Relaxed surfaces of KTiO2 (R-3m)

Miller indices refer to the conventional cell with roughly a = 3.1 Å, c = 18.3 Å. A slab's termination, or an adsorbate's site, needn't be the most stable one. Unless it was free, the lattice is the bulk crystal's, which may come from another functional.

A (0001) slab (4 K, 8 O and 4 Ti atoms), relaxed in r2SCAN:
16
Lattice="3.1033 0 0 0 5.3751 0 0 0 27.6181" pbc="T T F"
K 0 0.015 7.846
O 0 1.751 9.833
O 1.552 4.515 9.771
Ti 1.552 0.91 10.804
Ti 0 3.576 10.758
O 1.552 2.697 11.846
O 0 5.367 11.857
K 0 1.792 13.809
K 1.552 4.479 13.809
O 1.552 0.887 15.772
O 0 3.591 15.761
Ti 1.552 2.674 16.814
Ti 0 0.007 16.86
O 0 1.832 17.785
O 1.552 4.443 17.847
K 0 3.568 19.772

A (0001) slab (2 K, 4 O and 2 Ti atoms, net moment 0.5 μB), relaxed in r2SCAN with the first 3 atoms held:
8
Lattice="3.1033 0 0 -1.5517 2.6875 0 0 0 25.6624" pbc="T T F"
K 0 0 11.853
O 0 1.792 13.809
Ti 1.552 0.896 14.868
O 0 0 7.973
Ti 0 1.792 8.799
O 1.552 0.896 9.906
O 0 0 15.966
K 0 1.792 17.811

A (10-14) slab (10 K, 20 O and 10 Ti atoms), relaxed in r2SCAN:
40
Lattice="3.1033 0 0 0 14.0272 0 0 0 25.2594" pbc="T T F"
K 1.552 1.187 7.496
K 1.552 8.201 7.496
O 0 3.596 7.812
O 0 10.61 7.812
Ti 1.552 4.772 8.146
Ti 1.552 11.785 8.146
O 0 6.209 8.306
O 0 13.223 8.306
O 1.552 4.888 10.125
O 1.552 11.902 10.125
K 0 2.659 10.263
Ti 0 6.287 10.318
K 0 9.672 10.263
Ti 0 13.301 10.318
O 1.552 0.606 10.534
O 1.552 7.62 10.534
O 0 6.275 12.411
O 0 13.289 12.411
Ti 1.552 0.613 12.63
K 1.552 4.119 12.63
Ti 1.552 7.626 12.63
K 1.552 11.133 12.63
O 0 1.963 12.848
O 0 8.977 12.848
O 1.552 0.619 14.725
O 1.552 7.632 14.725
Ti 0 1.951 14.941
Ti 0 8.965 14.941
K 0 5.58 14.996
K 0 12.593 14.996
O 1.552 3.351 15.135
O 1.552 10.364 15.135
O 0 2.03 16.954
O 0 9.043 16.954
Ti 1.552 3.467 17.113
Ti 1.552 10.481 17.113
O 0 4.643 17.448
O 0 11.656 17.448
K 1.552 0.038 17.764
K 1.552 7.052 17.764

A (1 0 -1 10) slab (14 K, 28 O and 14 Ti atoms), relaxed in r2SCAN:
56
Lattice="3.1033 0 0 0 21.5966 0 0 0 25.3196" pbc="T T F"
K 0 5.349 7.067
K 0 16.148 7.067
O 0 2.972 7.969
O 0 13.77 7.969
Ti 1.552 1.644 8.376
Ti 1.552 12.442 8.376
O 0 0.413 8.527
O 0 11.212 8.527
K 1.552 8.931 8.978
K 1.552 19.729 8.978
O 1.552 5.194 9.313
O 1.552 15.992 9.313
Ti 0 3.88 9.737
Ti 0 14.678 9.737
O 1.552 2.543 10.152
O 1.552 13.341 10.152
O 0 7.509 10.767
O 0 18.307 10.767
Ti 1.552 6.18 11.073
Ti 1.552 16.978 11.073
K 0 0.52 11.156
K 0 11.318 11.156
O 0 4.857 11.53
O 0 15.655 11.53
O 1.552 9.633 12.36
O 1.552 20.432 12.36
K 1.552 2.929 12.66
Ti 0 8.328 12.66
K 1.552 13.728 12.66
Ti 0 19.127 12.66
O 1.552 7.023 12.96
O 1.552 17.822 12.96
O 0 1.002 13.79
O 0 11.8 13.79
K 0 5.339 14.164
Ti 1.552 10.477 14.247
K 0 16.137 14.164
Ti 1.552 21.275 14.247
O 0 9.148 14.552
O 0 19.947 14.552
O 1.552 3.316 15.167
O 1.552 14.114 15.167
Ti 0 1.979 15.583
Ti 0 12.777 15.583
O 1.552 0.665 16.007
O 1.552 11.463 16.007
K 1.552 7.726 16.342
K 1.552 18.524 16.342
O 0 5.445 16.793
O 0 16.243 16.793
Ti 1.552 4.215 16.944
Ti 1.552 15.013 16.944
O 0 2.887 17.35
O 0 13.685 17.35
K 0 0.509 18.253
K 0 11.307 18.253

A (10-11) slab (8 K, 16 O and 8 Ti atoms), relaxed in r2SCAN with the first 12 atoms held:
32
Lattice="3.1033 0 0 0 12.1905 0 0 0 25.5947" pbc="T T F"
O 0 2.461 11.037
O 1.552 8.556 11.037
Ti 1.552 3.64 11.768
Ti 0 9.735 11.768
O 0 4.819 12.498
O 1.552 10.914 12.498
K 0 0.79 13.097
K 1.552 6.885 13.097
O 1.552 2.856 13.695
O 0 8.951 13.695
Ti 0 4.035 14.426
Ti 1.552 10.13 14.426
K 0 1.597 6.294
K 1.552 7.693 6.294
O 1.552 2.389 8.287
O 0 8.484 8.287
Ti 0 3.244 9.187
Ti 1.552 9.339 9.187
O 1.552 4.402 9.946
O 0 10.497 9.946
K 1.552 0.37 10.063
K 0 6.466 10.063
O 1.552 5.245 15.125
O 0 11.34 15.125
O 0 3.244 16.138
O 1.552 9.34 16.138
K 1.552 1.224 16.259
K 0 7.319 16.259
Ti 1.552 4.489 17.011
Ti 0 10.584 17.011
O 0 5.232 17.766
O 1.552 11.328 17.766
